Relaxed structures: AuTl on amorphous SiO2

The learned potential PET-MAD made the oxide and the electrode by melting and quenching. DFT then relaxed the atoms toward forces of 0.1 eV/Å.

A periodic stack of oxide and electrode (Au27O68Si34Tl26), relaxed in r2SCAN:
155
Lattice="10.5 0 0 0 10.5 0 0 0 27.0117" pbc="T T T"
O 6.746 7.16 0.046
O 5.153 5.028 0.325
Si 3.389 8.134 0.388
Si 5.039 3.471 0.748
O 9.232 3.618 0.791
O 6.56 2.921 0.852
Si 0.117 4.485 0.887
Si 5.737 6.37 1.022
O 7.023 9.671 0.998
O 1.453 3.607 1.161
O 4.502 7.38 1.291
O 2.596 9.188 1.306
Si 8.009 2.891 1.592
O 2.335 1.282 1.847
O 8.418 1.339 1.766
O 4.053 3.358 2.04
Si 2.495 2.859 2.147
O 10.406 5.509 2.121
Si 7.831 10.394 2.194
O 6.59 5.938 2.33
Si 2.372 10.287 2.452
O 9.027 9.39 2.579
O 7.736 3.621 3.02
O 0.999 9.949 3.206
O 6.846 0.125 3.448
Si 7.261 5.086 3.537
O 3.563 10.261 3.546
Si 10.188 6.001 3.642
Si 10.205 9.116 3.644
O 2.108 3.209 3.674
O 0.044 7.561 3.713
O 8.626 5.793 4.076
O 4.644 7.183 4.218
O 0.768 5.278 4.613
O 10.322 1.644 4.694
O 6.087 4.944 4.669
Si 1.964 4.238 4.911
Si 6.56 0.061 5.033
Si 3.674 0.078 5.126
Si 4.775 5.798 5.118
O 9.706 9.599 5.112
O 3.408 4.937 5.199
O 5.134 0.811 5.316
O 6.34 8.992 5.456
O 2.381 0.895 5.635
Si 4.977 8.103 5.56
Si 9.452 0.601 5.661
O 7.838 0.748 5.806
Si 1.018 1.756 5.861
O 3.77 9.137 5.895
O 1.489 3.276 6.143
O 5.069 6.725 6.482
O 10.481 0.974 6.924
Tl 8.219 4.483 7.758
Tl 10.033 7.001 8.053
Tl 4.363 0.935 8.42
Tl 1.413 9.66 9.028
Tl 5.084 3.979 9.09
Tl 2.531 6.323 9.147
Tl 6.03 8.574 9.134
Tl 8.822 1.862 9.437
Au 0.337 4.518 9.638
Au 7.085 5.826 10.112
Au 8.611 8.059 10.407
Au 3.073 0.776 10.939
Au 3.598 8.572 11.041
Au 9.877 10.263 11.144
Au 2.929 3.716 11.172
Au 0.721 2.15 11.28
Au 4.476 5.944 11.294
Tl 6.051 0.687 11.456
Au 8.891 3.979 11.543
Tl 0.381 6.589 11.8
Au 6.293 7.862 12.041
Tl 6.277 3.955 12.675
Tl 1.583 9.476 13.01
Au 8.585 8.803 13.22
Tl 8.948 1.424 13.468
Tl 3.158 1.872 13.689
Tl 0.614 4.005 13.725
Au 8.635 5.7 13.762
Tl 3.226 6.092 13.967
Au 5.963 1.454 14.183
Tl 5.231 8.873 14.558
Au 0.151 7.555 14.66
Au 6.142 5.5 15.12
Au 7.975 7.567 15.733
Au 7.642 10.377 15.73
Au 0.128 1.666 16
Au 4.922 3.229 16.148
Tl 8.162 3.522 16.236
Tl 2.42 10.424 16.238
Au 2.06 3.513 16.337
Au 10.067 9.444 16.649
Au 5.13 0.533 16.804
Au 1.84 7.676 16.848
Au 3.735 5.605 16.895
Tl 10.206 5.808 17.193
Au 6.029 6.91 17.588
Au 6.579 2.409 18.38
Tl 9.166 1.133 18.537
Tl 7.782 8.863 18.55
Tl 3.476 3.377 18.91
Tl 3.654 7.717 19.068
Tl 5.138 0.052 19.617
Tl 6.365 4.955 19.659
O 10.36 7.435 19.846
O 0.792 2.063 20.503
O 0.297 4.817 20.683
O 1.492 9.836 20.752
Si 0.461 8.553 20.942
Si 10.284 6.302 21.08
Si 1.423 0.846 21.431
Si 0.188 3.336 21.36
O 9.145 3.019 21.636
O 9.607 9.207 21.561
O 8.811 6.164 21.764
O 2.77 1.558 22.04
O 0.801 7.276 21.979
O 6.578 2.834 22.257
O 3.667 6.847 22.284
O 8.228 0.639 22.483
Si 8.079 2.226 22.535
O 6.466 7.332 22.481
O 0.395 0.666 22.686
O 3.466 4.239 22.743
O 1.031 3.388 22.753
Si 9.55 10.265 22.769
Si 2.562 2.898 22.991
Si 7.755 6.456 22.968
Si 4.976 7.419 23.124
Si 3.389 5.699 23.467
O 7.098 5.123 23.578
O 4.723 8.923 23.642
Si 6.702 3.591 23.733
O 8.078 2.76 24.103
O 8.541 7.174 24.17
O 9.543 9.593 24.212
O 4.711 6.264 24.299
O 2.91 2.431 24.494
O 2.117 5.716 24.471
O 5.431 3.293 24.642
O 4.839 0.694 24.921
Si 9.482 8.19 24.992
Si 5.021 9.607 25.076
Si 4.358 2.199 25.174
O 0.448 7.578 25.184
O 6.548 9.273 25.48
Si 1.353 6.375 25.754
O 4.043 8.991 26.196
O 8.856 8.507 26.447
O 0.408 5.292 26.518
O 4.229 2.53 26.731
O 2.406 7.001 26.805
Si 7.286 8.654 26.78

A periodic stack of oxide and electrode (Au27O68Si34Tl26), relaxed in r2SCAN:
155
Lattice="10.5 0 0 0 10.5 0 0 0 27.907" pbc="T T T"
O 4.927 1.952 0.097
O 7.873 8.848 0.694
Si 9.246 7.987 0.826
Si 6.391 9.366 1.032
O 2.833 0.713 1.075
O 10.234 9.066 1.47
Si 5.483 1.792 1.601
O 6.258 0.375 1.704
O 9.442 6.64 1.739
O 5.902 8.196 2.011
O 6.097 3.236 2.139
O 0.637 0.776 2.227
O 1.591 6.462 2.318
O 3.782 4.83 2.391
Si 2.216 1.114 2.554
O 4.169 2.067 2.648
Si 10.177 10.103 2.684
Si 0.057 6.074 2.795
Si 4.703 3.629 2.973
O 0.015 4.462 2.966
Si 2.96 6.068 3.108
O 8.712 0.195 3.152
O 1.805 2.556 3.268
O 3.994 7.278 3.364
Si 5.517 7.802 3.5
O 2.768 0.001 3.628
Si 0.457 3.22 3.923
O 0.257 9.353 3.992
O 9.583 2.395 4.203
O 10.196 6.682 4.247
O 6.481 6.702 4.25
O 5.716 9.152 4.384
Si 8.612 1.125 4.508
O 4.903 3.923 4.522
O 2.463 5.662 4.573
O 7.056 1.524 4.892
Si 3.044 10.486 5.229
O 4.176 1.178 5.366
O 1.011 3.651 5.4
Si 0.141 9.767 5.548
O 9.35 0.265 5.701
Si 10.049 6.829 5.845
O 1.553 0.016 5.936
Si 5.725 1.4 5.893
Si 1.894 4.92 5.874
Si 6.834 6.561 5.855
O 3.777 9.209 5.976
Si 5.415 9.161 5.99
Si 4.874 4.157 6.128
O 8.446 6.476 6.145
O 10.341 8.365 6.322
O 5.978 5.308 6.443
O 0.751 5.918 6.543
O 3.324 4.483 6.618
O 6.154 7.861 6.596
O 6.016 0.002 6.688
O 5.535 2.785 6.73
Tl 8.686 3.406 7.991
Tl 9.132 0.364 9.186
Tl 1.313 8.732 9.369
Tl 3.561 0.453 9.48
Tl 0.96 2.999 9.5
Tl 4.203 6.246 9.627
Tl 9.265 6.119 9.652
Tl 6.925 8.473 9.706
Tl 6.157 2.403 9.889
Au 8.719 3.365 11.048
Au 9.407 8.624 11.286
Au 0.718 0.278 11.502
Au 3.535 8.525 11.458
Au 5.688 10.483 11.461
Au 2.58 2.202 11.671
Au 4.51 4.02 11.661
Tl 1.275 6.402 11.706
Tl 6.882 5.576 11.767
Tl 8.274 0.926 12.415
Au 0.396 3.775 12.602
Au 4.222 6.371 13.166
Au 8.971 6.864 13.37
Tl 6.319 8.443 13.371
Tl 3.292 0.189 13.692
Au 8.415 4.118 13.88
Au 10.262 9.505 13.86
Au 2.71 4.132 13.974
Au 2.125 8.024 14.049
Tl 5.711 2.474 14.08
Tl 0.092 1.905 14.844
Au 7.786 0.198 15.085
Tl 0.48 5.741 15.26
Tl 7.141 5.839 15.768
Tl 3.896 6.266 16.034
Au 8.766 8.348 16.072
Au 3.828 3.031 16.213
Au 5.891 8.647 16.208
Au 7.846 2.686 16.281
Au 0.915 9.105 16.375
Au 3.514 9.905 16.578
Au 5.751 0.969 16.869
Au 1.594 1.438 17.186
Au 10.025 3.839 17.38
Tl 9.357 0.22 17.856
Tl 1.836 6.986 18.221
Au 2.05 4.095 18.272
Au 7.441 4.557 18.434
Tl 9.248 6.905 18.443
Tl 5.742 7.023 18.573
Au 4.746 4.163 18.709
Tl 3.761 1.402 19.066
Tl 7.059 1.843 19.376
Tl 10.141 4.24 20.208
O 9.229 9.28 20.514
O 1.623 8.462 21.064
O 7.197 7.764 21.352
Si 0.183 9.162 21.356
O 0.581 0.224 21.503
O 4.426 8.271 21.582
O 2.859 6.245 21.712
Si 8.37 8.785 21.849
Si 2.858 7.85 21.931
O 5.435 5.842 21.999
Si 5.769 7.437 22.091
O 1.215 2.559 22.431
Si 3.975 5.442 22.597
O 9.838 8.395 22.572
O 3.465 3.919 22.651
Si 0.706 1.085 22.837
O 7.615 9.726 22.962
Si 2.039 3.6 23.358
O 2.584 8.141 23.511
O 6.015 7.826 23.646
O 1.154 4.937 23.679
O 9.861 1.023 23.805
O 1.607 0.321 23.995
O 3.978 6.04 24.123
Si 6.903 9.03 24.269
O 2.315 2.895 24.777
Si 3.157 7.283 24.781
Si 0.3 0.361 25.013
O 10.03 6.626 24.956
Si 0.782 5.603 25.133
O 5.891 9.976 25.113
O 8.038 8.385 25.226
O 10.411 9.394 25.543
O 1.983 6.574 25.646
Si 9.542 8.008 25.685
O 3.977 8.257 25.765
O 0.473 1.521 26.147
Si 1.412 2.87 26.121
O 0.618 4.308 26.151
Si 4.734 9.613 26.215
O 3.648 0.31 26.45
O 9.623 7.58 27.235
O 2.485 2.658 27.304
O 5.481 9.354 27.619
Si 3.436 1.392 27.65
